Relaxed surfaces of MgSe (Fm-3m)

Miller indices refer to the conventional cell with roughly a = 5.5 Å. A slab's termination, or an adsorbate's site, needn't be the most stable one. Unless it was free, the lattice is the bulk crystal's, which may come from another functional.

A (100) slab (6 Mg and 6 Se atoms), relaxed in r2SCAN:
12
Lattice="3.8695 0 0 0 3.8695 0 0 0 28.0009" pbc="T T F"
Se 0 0 7.067
Mg 1.935 1.935 7.317
Mg 0 0 9.81
Se 1.935 1.935 9.932
Se 0 0 12.612
Mg 1.935 1.935 12.673
Mg 0 0 15.328
Se 1.935 1.935 15.389
Se 0 0 18.069
Mg 1.935 1.935 18.19
Mg 0 0 20.684
Se 1.935 1.935 20.934
